Relaxed structures: amorphous SiO2/HfO2 with an oxide layer of 50% Ag and 50% W

Each slab has the added oxide between SiO2 below and HfO2 above. Learned potentials melted, quenched and relaxed it. DFT then relaxed only its middle, for up to 12 steps.

A slab (Ag4Hf24O110Si24W4), relaxed in r2SCAN:
166
Lattice="10.5 0 0 0 10.5 0 0 0 30" pbc="T T F"
O 4.412 6.795 5.433
O 7.144 5.593 5.534
O 6.762 8.245 5.573
O 9.366 8.758 5.581
O 7.743 0.365 5.767
O 1.712 7.989 5.763
Si 6.051 6.814 5.948
O 9.973 4.476 6.016
O 1.966 5.513 5.969
Si 2.872 6.86 6.154
Si 7.913 9.271 6.162
O 7.751 3.126 6.312
Si 8.308 4.665 6.338
O 5.55 1.588 6.443
Si 0.274 8.526 6.401
Si 7.18 1.645 6.642
Si 0.908 4.649 6.875
O 0.64 10.018 6.892
O 3.124 0.401 6.994
O 1.903 3.441 7.398
Si 4.538 0.977 7.561
O 5.881 6.712 7.56
O 10.245 7.582 7.601
O 8.402 5.485 7.735
O 3.268 7.054 7.731
O 7.734 9.245 7.81
Si 1.796 0.036 7.863
O 4.245 4.676 7.936
O 7.498 1.3 8.22
O 0.429 5.288 8.307
Si 4.544 6.226 8.318
Si 3.195 3.532 8.41
Si 9.655 6.299 8.386
O 5.365 10.351 8.411
O 4.045 2.17 8.519
O 1.057 1.199 8.758
Si 6.973 10.341 8.769
O 2.264 9.379 8.909
O 4.468 6.509 9.882
O 9.23 6.684 9.89
O 2.936 3.799 10.003
Si 0.883 1.269 10.331
O 7.328 10.148 10.284
Si 2.562 9.495 10.544
O 6.796 6.009 10.726
O 10.179 0.363 10.915
O 2.231 0.561 10.946
O 0.614 2.774 10.854
O 4.082 9.202 10.965
Si 8.207 6.674 11.143
Si 5.258 6.105 11.219
Si 3.724 3.432 11.391
O 4.724 2.194 11.452
O 1.708 8.546 11.567
O 8.114 8.181 11.737
O 4.583 4.774 11.837
Si 7.502 9.681 11.817
O 8.686 5.656 12.305
O 5.162 7.25 12.329
Si 0.925 3.019 12.433
Si 4.765 8.808 12.403
Si 9.946 0.414 12.536
O 2.54 3.188 12.539
O 6.064 9.748 12.489
O 8.338 0.314 12.636
Ag 6.385 2.484 12.738
O 0.298 6.94 12.941
Si 1.006 8.376 13.034
O 0.236 1.71 13.148
O 0.303 4.326 13.074
Ag 3.918 0.891 13.222
O 10.498 9.6 13.245
Si 9.949 5.654 13.294
O 3.933 9.12 13.728
O 7.84 3.218 14.094
Ag 4.489 4.241 14.492
O 1.752 8.308 14.461
O 3.746 6.345 14.629
O 7.332 8.719 14.713
O 9.391 5.593 14.842
O 6.381 5.414 15.032
O 4.014 2.177 15.109
W 7.844 4.524 15.27
W 3.37 7.856 15.342
O 4.96 8.507 16.116
W 6.851 8.725 16.357
W 3.073 2.056 16.618
O 1.937 3.414 16.722
O 2.546 7.359 16.831
O 2.51 0.358 16.851
O 7.869 3.78 16.86
Ag 0.004 6.061 16.872
O 7.757 7.27 16.931
O 7.492 10.305 16.916
O 4.078 2.434 18.036
O 6.371 8.736 18.644
O 9.105 1.889 18.688
O 1.217 5.443 18.708
O 3.731 5.441 18.724
O 9.044 5.426 18.7
O 6.588 1.934 18.817
O 6.538 5.367 18.85
O 1.159 8.835 18.78
O 3.688 8.857 18.766
O 1.566 1.889 18.895
O 8.896 8.899 18.858
Hf 7.878 0.222 19.016
Hf 7.85 3.651 19.046
Hf 2.496 3.816 19.026
Hf 2.399 10.428 18.995
Hf 7.799 7.108 19.102
Hf 2.583 7.153 19.069
O 4.037 0.345 20.164
Hf 10.46 1.9 20.241
Hf 5.151 8.904 20.223
Hf 5.267 1.94 20.307
Hf 5.148 5.397 20.267
Hf 10.384 5.42 20.298
Hf 10.324 8.884 20.309
O 4.02 3.562 20.387
O 9.305 0.207 20.528
O 9.302 3.64 20.496
O 4.033 7.152 20.531
O 9.251 7.112 20.586
O 1.304 0.078 20.72
O 6.563 0.097 20.68
O 1.323 3.741 20.695
O 1.31 7.115 20.718
O 6.532 7.185 20.738
O 6.577 3.651 20.753
O 0.165 1.899 22.387
O 5.411 1.9 22.411
O 0.164 5.397 22.387
O 5.41 5.399 22.41
O 0.164 8.898 22.387
O 5.41 8.899 22.411
O 2.693 1.892 22.596
O 7.938 1.901 22.595
O 2.692 5.394 22.594
O 7.938 5.399 22.596
O 2.693 8.895 22.597
O 7.936 8.9 22.597
Hf 1.579 0.143 22.875
Hf 6.823 0.15 22.892
Hf 1.579 3.643 22.872
Hf 6.823 3.649 22.893
Hf 1.578 7.144 22.872
Hf 6.823 7.148 22.893
Hf 4.159 1.893 23.994
Hf 9.415 1.898 23.975
Hf 4.157 5.393 23.992
Hf 9.415 5.397 23.975
Hf 4.159 8.893 23.994
Hf 9.414 8.898 23.975
O 0.206 0.148 24.343
O 0.209 3.645 24.343
O 0.208 7.149 24.342
O 3.01 0.143 24.415
O 5.454 0.147 24.367
O 8.267 0.151 24.41
O 3.011 3.643 24.41
O 5.454 3.647 24.369
O 8.269 3.65 24.411
O 3.01 7.143 24.411
O 5.454 7.145 24.367
O 8.269 7.148 24.409

A slab (Ag4Hf24O110Si24W4), relaxed in r2SCAN:
166
Lattice="10.5 0 0 0 10.5 0 0 0 30" pbc="T T F"
O 4.008 6.889 5.463
O 0.987 2.714 5.601
O 1.86 5.415 5.589
O 1.375 8.033 5.646
O 0.278 0.039 5.793
O 5.607 4.732 5.833
O 6.736 7.254 5.847
O 9.162 8.438 6
Si 2.464 6.873 6.059
O 5.872 1.86 6.184
Si 0.933 4.253 6.222
Si 5.41 6.345 6.157
O 9.908 4.815 6.328
Si 0.179 8.973 6.3
O 6.916 9.828 6.446
Si 1.073 1.298 6.452
Si 6.163 3.413 6.65
Si 7.649 8.38 6.638
O 2.594 0.757 6.673
O 7.766 3.491 6.669
Si 6.219 0.589 7.181
Si 8.824 4.387 7.468
O 2.664 7.051 7.679
O 1.383 4.031 7.752
O 5.21 6.527 7.755
O 4.829 0.07 7.877
O 0.377 8.959 7.898
O 0.527 1.597 7.982
Si 3.307 0.58 8.128
O 8.032 5.595 8.148
O 5.564 3.476 8.151
O 7.77 8.082 8.248
O 7.292 1.156 8.293
Si 3.836 6.4 8.606
Si 0.557 3.048 8.73
O 9.531 3.603 8.708
O 3.46 4.846 8.729
O 3.392 2.081 8.751
Si 4.21 3.451 9.014
O 2.446 10.055 9.091
Si 8.001 6.798 9.215
Si 1.114 9.152 9.336
Si 7.318 1.019 9.872
O 9.394 6.865 10.008
O 4.212 7.093 10.038
O 1.379 7.699 9.998
O 1.223 2.95 10.199
O 8.85 0.932 10.322
O 6.808 6.576 10.298
O 6.498 10.161 10.274
O 4.576 3.508 10.55
O 0.22 9.81 10.522
O 6.698 2.191 10.797
O 0.94 5.378 10.923
Si 0.279 6.861 10.877
Si 5.438 6.9 11.104
Si 9.53 10.421 11.386
Si 1.269 3.927 11.508
Si 6.697 9.631 11.793
O 8.322 9.422 11.937
Si 4.377 4.103 12.003
O 5.795 8.277 11.978
O 4.966 5.641 12.066
O 2.75 3.965 12.275
Si 6.573 2.089 12.414
O 0.045 3.435 12.446
O 0.009 7.396 12.355
O 10.05 0.825 12.623
O 6.249 0.457 12.739
O 5.343 3.079 12.904
O 8.018 2.494 13.042
Si 9.645 2.297 13.178
Ag 8.848 7.069 13.804
Ag 1.152 6.463 13.856
Ag 4.689 10.442 14.586
O 10.068 2.436 14.715
O 2.672 9.547 14.699
O 7.319 5.813 14.985
O 7.879 8.768 15.044
O 2.181 5.537 15.383
Ag 3.65 3.827 15.592
O 2.081 2.367 15.938
O 0.732 0.288 16.275
O 0.801 8.064 16.328
W 1.985 9.494 16.301
O 6.084 10.363 16.304
W 0.364 2.298 16.385
W 7.101 8.954 16.581
W 6.957 5.729 16.68
O 5.801 7.577 16.748
O 5.404 4.588 16.766
O 9.196 1.591 17.044
O 0.251 4.029 16.966
Hf 1.794 6.366 17.048
O 3.123 7.98 17.077
O 8.087 4.534 17.322
O 8.124 7.134 17.313
O 3.106 0.051 17.409
O 8.284 9.546 17.926
O 0.189 6.207 18.313
O 3.312 5.681 18.351
O 0.617 2.047 18.518
O 5.668 2.308 18.664
Hf 4.715 4.219 18.67
Hf 4.314 7.574 18.659
O 0.18 9.467 18.749
Hf 9.395 0.717 18.799
Hf 9.736 4.306 18.778
O 5.898 6.011 18.785
O 5.255 9.492 18.817
Hf 4.105 0.865 18.917
Hf 9.44 7.709 18.88
O 3.223 2.862 19.24
O 8.51 2.753 19.418
O 8.597 5.674 19.653
O 2.756 8.172 19.714
O 7.761 0.461 20.075
O 7.756 7.973 20.086
O 2.586 0.513 20.163
Hf 1.491 2.317 20.291
Hf 6.834 2.287 20.326
Hf 1.348 9.32 20.383
Hf 6.46 9.456 20.398
O 0.294 3.958 20.513
Hf 6.915 6.146 20.523
O 5.798 4.188 20.578
O 0.055 0.749 20.696
O 5.296 0.753 20.734
O 5.327 7.638 20.719
O 10.42 7.848 20.71
O 3.454 2.434 22.323
O 8.704 2.437 22.312
O 3.454 5.933 22.323
O 8.708 5.939 22.309
O 3.45 9.441 22.324
O 8.704 9.448 22.309
O 0.736 2.438 22.515
O 5.982 2.435 22.517
O 0.736 5.936 22.511
O 5.982 5.938 22.509
O 0.733 9.44 22.516
O 5.98 9.438 22.511
Hf 4.865 0.687 22.806
Hf 10.119 0.69 22.797
Hf 4.869 4.186 22.803
Hf 10.121 4.186 22.794
Hf 4.867 7.687 22.804
Hf 10.123 7.687 22.793
Hf 2.205 2.435 23.909
Hf 7.459 2.436 23.9
Hf 2.204 5.933 23.907
Hf 7.458 5.938 23.894
Hf 2.204 9.437 23.91
Hf 7.457 9.438 23.895
O 1.058 0.688 24.33
O 3.501 0.686 24.285
O 6.312 0.685 24.328
O 8.753 0.69 24.272
O 1.057 4.187 24.331
O 3.502 4.183 24.279
O 6.313 4.191 24.325
O 8.752 4.189 24.265
O 1.06 7.684 24.325
O 3.502 7.686 24.28
O 6.314 7.689 24.323
O 8.755 7.69 24.262

A slab (Ag4Hf24O110Si24W4), relaxed in r2SCAN:
166
Lattice="10.5 0 0 0 10.5 0 0 0 30" pbc="T T F"
O 7.545 0.778 5.35
O 10.329 0.141 5.466
O 1.851 8.677 5.578
O 4.796 1.503 5.694
O 2.276 0.732 5.844
O 2.401 5.958 5.796
O 6.737 3.185 5.862
Si 8.825 0.057 6.079
Si 6.364 1.635 6.107
O 4.416 7.71 6.079
O 8.548 8.969 6.074
Si 2.773 7.508 6.231
Si 1.202 10.078 6.171
O 6.147 5.694 6.274
O 2.776 3.269 6.354
Si 3.366 1.736 6.461
O 0.393 4.509 6.81
Si 2.027 4.667 6.764
Si 6.69 4.343 6.975
O 9.346 6.672 7.015
Si 5.548 6.995 7.036
Si 8.456 7.984 7.339
O 8.212 4.478 7.517
O 6.854 7.806 7.548
O 8.913 0.657 7.611
Si 9.656 5.201 7.626
O 6.475 1.238 7.689
O 2.497 7.604 7.831
O 0.888 9.844 7.762
O 3.584 1.217 7.977
O 5.593 3.934 8.117
O 2.55 5.073 8.252
O 4.798 6.534 8.396
O 9.142 8.653 8.644
Si 7.773 1.135 8.673
Si 3.217 6.475 8.742
Si 0.05 9.358 9.064
O 10.115 5.268 9.173
O 8.238 2.535 9.344
Si 3.928 1.058 9.521
Si 5.309 3.679 9.696
O 7.417 0.197 9.944
O 5.136 2.073 9.921
O 0.851 8.267 9.976
O 10.275 0.068 10.124
O 4.36 10.087 10.089
O 2.56 1.45 10.305
O 3.937 4.244 10.325
O 3.063 6.813 10.281
O 6.611 4.301 10.448
Si 7.863 3.303 10.741
Si 10.361 5.025 10.751
O 1.368 4.496 11.054
O 9.199 4.025 11.273
Si 7.308 0.612 11.533
O 10.198 6.447 11.514
Si 0.566 7.797 11.506
Si 2.893 4.268 11.581
O 7.215 2.216 11.741
Si 4.576 9.806 11.699
Si 10.197 0.036 11.762
Si 3.322 7.043 11.849
Si 2.409 1.39 11.922
O 4.421 8.214 12.063
O 6.06 10.28 12.127
O 8.714 0.333 12.27
O 0.877 1.021 12.302
O 10.385 9.015 12.293
O 3.411 0.199 12.442
O 2.865 2.877 12.431
O 1.915 7.618 12.402
O 3.468 5.539 12.467
O 8.956 4.341 14.475
Ag 1.674 9.11 14.463
O 5.46 1.243 14.714
O 10.398 0.012 14.904
O 3.359 10.062 15.53
O 3.38 6.656 15.552
Ag 4.953 5.296 15.743
W 8.303 3.726 15.932
O 6.57 4.061 15.87
W 4.379 0.911 16
O 8.347 1.847 16.018
O 3.318 2.401 16.241
O 0.203 2.588 16.272
O 0.729 7.534 16.295
W 9.971 0.844 16.355
W 2.094 6.537 16.771
O 1.576 4.845 17.044
O 8.916 4.734 17.312
O 8.931 10.167 17.334
Ag 9.072 7.566 17.435
O 5.289 0.455 17.517
O 0.936 0.633 17.561
Hf 1.813 2.665 17.582
O 2.638 6.875 18.478
Ag 5.12 5.15 18.59
O 7.244 6.525 18.826
O 2.803 1.461 18.933
O 0.428 3.443 19.048
O 3.116 3.93 18.989
O 6.937 3.769 19.132
O 10.427 8.909 19.22
O 6.775 9.014 19.162
Hf 8.466 5.096 19.338
O 10.338 6.103 19.262
O 3.361 9.41 19.354
Hf 8.575 10.067 19.372
Hf 1.6 5.183 19.541
Hf 5.252 10.341 19.455
Hf 1.493 10.438 19.605
O 7.202 0.955 19.822
O 9.997 0.909 19.875
O 4.95 6.7 20.446
O 4.918 1.401 20.639
Hf 6.779 7.575 20.625
Hf 3.325 2.631 20.655
Hf 6.645 2.68 20.715
Hf 3.387 7.888 20.736
Hf 0 2.551 20.809
Hf 10.32 7.611 20.767
O 1.737 6.624 20.939
O 8.524 6.451 20.992
O 1.674 1.36 21.096
O 8.663 3.601 21.068
O 8.611 9.027 21.144
O 5.008 3.817 21.232
O 1.608 3.956 21.224
O 1.534 9.124 21.218
O 5.149 9.123 21.213
O 3.345 2.691 22.861
O 6.848 2.693 22.859
O 10.344 2.692 22.864
O 3.346 7.941 22.857
O 6.857 7.943 22.857
O 10.337 7.943 22.857
O 6.845 5.219 23.048
O 6.848 10.47 23.048
O 3.344 5.216 23.053
O 10.343 5.218 23.053
O 3.346 10.467 23.052
O 10.345 10.47 23.051
Hf 1.592 4.102 23.346
Hf 5.095 4.103 23.343
Hf 8.593 4.101 23.344
Hf 1.593 9.356 23.34
Hf 5.098 9.354 23.338
Hf 8.596 9.351 23.342
Hf 3.346 1.438 24.443
Hf 6.848 1.437 24.442
Hf 10.345 1.436 24.446
Hf 3.345 6.689 24.44
Hf 6.847 6.689 24.439
Hf 10.342 6.69 24.441
O 1.595 2.732 24.819
O 5.097 2.731 24.814
O 8.591 2.729 24.818
O 1.591 7.982 24.808
O 5.098 7.982 24.808
O 8.596 7.981 24.819
O 1.595 0.29 24.867
O 5.097 0.289 24.866
O 8.595 0.286 24.869
O 1.593 5.543 24.868
O 5.095 5.541 24.867
O 8.592 5.537 24.869

A slab (Ag4Hf24O110Si24W4), relaxed in r2SCAN:
166
Lattice="10.5 0 0 0 10.5 0 0 0 30" pbc="T T F"
O 3.939 5.173 5.486
O 6.318 6.711 5.463
O 8.316 8.392 5.642
O 1.421 1.264 5.717
O 9.181 1.003 5.783
O 1.202 4.577 5.782
O 3.978 0.631 5.918
O 0.269 9.429 5.918
O 8.992 4.563 5.98
O 10.44 6.802 5.989
O 5.67 9.144 5.95
O 6.534 1.057 6.142
Si 5.37 5.598 6.155
Si 6.825 8.054 6.225
Si 0.126 0.5 6.301
O 6.305 4.277 6.311
Si 9.786 8.22 6.348
Si 2.709 4.539 6.374
Si 10.389 5.257 6.462
Si 5.329 0.082 6.592
Si 2.78 1.459 6.586
O 3.137 3.019 6.671
Si 7.97 1.132 6.865
Si 7.769 4.099 6.97
O 8.038 2.604 7.5
O 4.993 6.322 7.556
O 2.613 5.385 7.758
O 0.086 0.824 7.913
O 7.034 8.044 7.854
O 9.595 8.329 7.964
O 8.042 10.459 7.977
O 2.591 0.856 8.087
O 10.423 5.112 8.097
O 5.168 0.045 8.215
O 7.86 4.992 8.319
Si 8.206 8.943 8.542
Si 3.793 6.082 8.599
Si 1.27 0.757 9.014
O 3.091 7.522 9.044
Si 9.235 4.966 9.189
O 1.46 9.715 9.52
Si 4.927 0.283 9.763
O 4.217 5.407 9.989
Si 2.672 8.733 10.02
O 9.358 3.595 10.078
O 8.2 8.883 10.143
O 4.204 1.664 10.217
O 1.175 1.766 10.238
O 9.131 6.155 10.279
O 4.031 9.571 10.346
O 6.426 0.397 10.364
O 6.617 5.643 10.916
Si 5.106 5.254 11.351
O 2.024 8.275 11.446
Si 8.075 5.951 11.506
Si 9.116 3.208 11.648
Si 4.338 2.26 11.73
O 5.047 3.68 11.687
Si 8.435 8.838 11.744
Si 6.87 0.863 11.845
O 7.978 2.057 11.82
Si 1.337 1.801 11.869
O 9.994 9.038 12.057
O 2.805 2.382 12.283
O 0.02 2.67 12.307
O 8.55 4.6 12.338
O 7.985 7.367 12.306
O 1.353 0.276 12.416
Si 1.058 9.192 12.396
O 5.447 1.319 12.536
O 7.594 10.038 12.476
O 4.702 6.022 12.698
O 10.337 6.413 13.312
O 2.31 5.321 13.66
O 1.42 8.532 13.849
W 1.286 6.69 14.23
Hf 4.175 5.546 14.591
Ag 8.406 6.006 14.607
O 5.332 3.834 14.655
O 1.381 2.307 15.179
O 7.279 8.727 15.302
Ag 8.252 0.362 15.406
O 5.766 6.486 15.481
O 3.049 7.018 15.461
O 10.415 0.069 15.562
O 8.062 3.888 15.648
O 6.453 1.51 15.729
W 6.443 3.245 15.933
O 0.634 6.386 15.891
Ag 9.82 8.468 15.892
W 1.175 1.098 16.37
O 3.353 4.58 16.489
O 2.618 10.49 16.509
W 6.559 7.729 16.568
O 8.36 6.838 16.788
O 5.082 8.76 17.146
Hf 2.325 6.194 17.21
O 5.755 3.807 17.54
Ag 9.248 3.111 17.558
O 2.02 2.264 17.79
O 10.422 1.089 17.968
O 7.456 8.951 18.022
O 0.546 5.352 18.115
Hf 3.762 9.915 18.12
O 6.215 6.614 18.163
O 4.579 1.334 18.273
Hf 3.744 3.322 18.255
O 2.478 7.99 18.325
O 7.649 1.438 18.413
O 10.063 8.485 18.407
Hf 9.241 6.408 18.565
Hf 8.816 10.274 18.74
O 8.232 4.694 18.865
O 3.078 5.224 18.913
O 2.294 10.305 19.495
Hf 6.46 5.181 19.616
Hf 6.163 1.268 19.655
Hf 1.194 1.555 19.666
Hf 1.077 8.592 19.69
Hf 6.476 8.283 19.756
Hf 1.352 4.725 19.871
O 5.049 9.936 19.917
O 2.61 3.024 20.015
O 5.433 3.273 20.031
O 7.94 6.901 20.065
O 0.013 3.195 20.165
O 0.277 6.668 20.21
O 7.568 10.148 20.244
O 10.361 10.306 20.218
O 5.213 6.74 20.327
O 1.114 1.451 21.857
O 6.365 1.452 21.859
O 1.115 4.96 21.854
O 6.365 4.957 21.858
O 1.117 8.458 21.855
O 6.365 8.458 21.858
O 3.837 1.461 22.052
O 9.087 1.462 22.052
O 3.838 4.96 22.053
O 9.086 4.961 22.05
O 3.837 8.46 22.051
O 9.089 8.459 22.052
Hf 4.952 3.211 22.345
Hf 10.201 3.212 22.341
Hf 4.953 6.712 22.342
Hf 10.203 6.71 22.339
Hf 4.953 10.21 22.341
Hf 10.203 10.211 22.339
Hf 2.367 1.458 23.441
Hf 7.617 1.458 23.443
Hf 2.366 4.96 23.44
Hf 7.618 4.96 23.443
Hf 2.367 8.459 23.441
Hf 7.619 8.459 23.442
O 1.074 3.212 23.81
O 6.324 3.209 23.816
O 1.073 6.712 23.812
O 6.324 6.713 23.814
O 1.074 10.21 23.812
O 6.325 10.211 23.814
O 3.515 3.209 23.868
O 8.765 3.211 23.868
O 3.515 6.709 23.866
O 8.766 6.708 23.867
O 3.514 10.21 23.865
O 8.766 10.209 23.865

A slab (Ag4Hf24O110Si24W4), relaxed in r2SCAN:
166
Lattice="10.5 0 0 0 10.5 0 0 0 30" pbc="T T F"
O 1.486 5.811 5.389
O 2.027 2.975 5.644
O 1.448 0.438 5.682
O 0.643 8.482 5.745
O 9.312 0.175 6.063
O 3.98 1.221 6.06
O 10.128 4.132 6.141
Si 1.259 4.335 6.102
O 6.756 0.891 6.225
Si 1.515 7.2 6.298
O 5.111 9.277 6.306
Si 0.287 9.986 6.304
Si 2.407 1.551 6.378
O 3.102 7.544 6.511
Si 5.26 0.381 6.631
Si 8.188 0.898 7.037
Si 4.492 8.036 7.189
O 7.865 5.227 7.318
O 8.543 2.497 7.364
Si 9.067 4.085 7.397
O 5.612 6.841 7.385
O 1.867 4.511 7.605
O 0.76 6.857 7.704
O 0.387 9.993 7.928
O 2.063 1.444 8.008
O 5.217 0.581 8.231
Si 6.961 6.324 8.184
O 8.077 10.421 8.383
Si 0.943 5.465 8.525
O 10.018 4.666 8.648
O 7.754 7.709 8.616
O 4.125 8.691 8.646
Si 0.948 0.635 8.929
Si 7.748 9.154 9.32
Si 4.861 9.972 9.339
O 10.388 1.751 9.507
O 6.737 5.442 9.595
O 6.277 9.405 9.949
O 1.347 5.928 9.974
O 1.508 10.38 10.217
O 8.38 3.38 10.358
O 8.925 9.113 10.428
O 4.108 0.165 10.542
Si 9.527 2.314 10.784
Si 7.372 4.584 10.86
Si 1.516 6.568 11.426
O 1.953 8.123 11.449
O 8.775 1.049 11.462
Si 1.559 9.676 11.665
O 6.234 3.843 11.767
O 8.243 5.601 11.771
Si 9.082 9.997 11.768
O 0.029 2.908 11.934
O 2.768 5.652 11.903
Si 4.137 0.462 12.129
O 4.372 2.037 12.344
O 0.171 6.458 12.323
O 0.086 9.791 12.358
O 2.663 10.428 12.593
O 7.979 9.473 12.791
O 5.33 10.129 12.815
Si 5.379 3.167 12.98
Si 9.255 5.95 12.994
Si 2.954 4.989 13.345
Si 0.257 3.406 13.467
O 4.368 4.297 13.589
Si 6.607 9.578 13.626
O 1.763 3.957 13.652
O 9.69 4.581 13.803
O 8.6 6.975 14.041
O 6.175 2.437 14.186
O 6.242 8.133 14.203
O 2.855 6.321 14.284
O 6.861 5.012 14.443
O 0.075 2.267 14.607
O 6.991 0.072 14.841
Ag 9.434 8.935 15.085
W 6.809 6.563 15.18
O 0.367 7.142 15.607
W 2.113 7.257 15.673
O 4.309 1.227 15.761
W 6.006 1.383 15.829
O 2.626 8.922 15.845
O 5.168 6.553 15.895
O 10.344 0.113 16.212
W 0.166 1.83 16.454
Ag 9.791 5.212 16.465
Ag 4.611 4.471 16.654
O 7.746 6.564 16.744
Ag 4.82 8.861 16.652
O 1.721 2.725 16.835
O 6.464 2.788 16.914
O 9.3 2.795 17.054
O 2.553 6.319 17.091
O 6.327 0.173 17.276
O 0.642 1.159 18.471
O 6.244 4.843 18.641
O 6.129 8.173 18.621
Hf 7.542 3.187 18.67
O 3.476 4.594 18.746
O 0.955 4.803 18.713
O 8.753 4.855 18.665
O 0.926 8.233 18.704
O 8.66 8.314 18.693
O 3.262 1.195 18.754
O 8.284 1.22 18.837
O 3.389 8.334 18.782
Hf 2.07 3.021 18.912
Hf 7.379 6.543 18.936
Hf 7.355 9.881 18.891
Hf 2.094 6.519 19.108
Hf 2.035 9.969 19.075
O 5.887 2.75 19.922
Hf 9.848 1.249 20.183
Hf 4.851 4.681 20.18
Hf 10.044 4.755 20.233
Hf 4.783 8.226 20.209
Hf 9.991 8.256 20.218
O 5.83 10.131 20.199
Hf 4.579 1.256 20.273
O 0.625 2.921 20.353
O 5.895 6.489 20.447
O 0.629 6.516 20.543
O 0.608 10.06 20.467
O 8.6 3.077 20.596
O 8.602 6.527 20.639
O 3.378 2.98 20.697
O 3.403 6.467 20.657
O 3.308 9.987 20.713
O 8.584 9.966 20.675
O 4.502 1.245 22.343
O 9.749 1.254 22.331
O 4.506 4.747 22.34
O 9.751 4.752 22.334
O 4.506 8.24 22.346
O 9.754 8.249 22.335
O 1.975 1.24 22.527
O 7.222 1.255 22.535
O 1.976 4.74 22.529
O 7.224 4.757 22.54
O 1.98 8.239 22.534
O 7.224 8.252 22.538
Hf 3.092 2.992 22.82
Hf 8.337 3.004 22.819
Hf 3.094 6.488 22.824
Hf 8.339 6.503 22.824
Hf 3.092 9.991 22.825
Hf 8.337 10.004 22.818
Hf 0.502 1.242 23.915
Hf 5.753 1.25 23.928
Hf 0.503 4.74 23.918
Hf 5.753 4.75 23.93
Hf 0.504 8.241 23.919
Hf 5.755 8.247 23.933
O 1.651 2.989 24.341
O 4.459 2.999 24.297
O 9.71 3 24.291
O 1.649 6.487 24.343
O 4.456 6.492 24.305
O 9.708 6.498 24.297
O 1.647 9.99 24.342
O 4.456 9.997 24.304
O 6.899 10.001 24.347
O 9.706 10.004 24.289
O 6.902 3.001 24.35
O 6.901 6.504 24.356
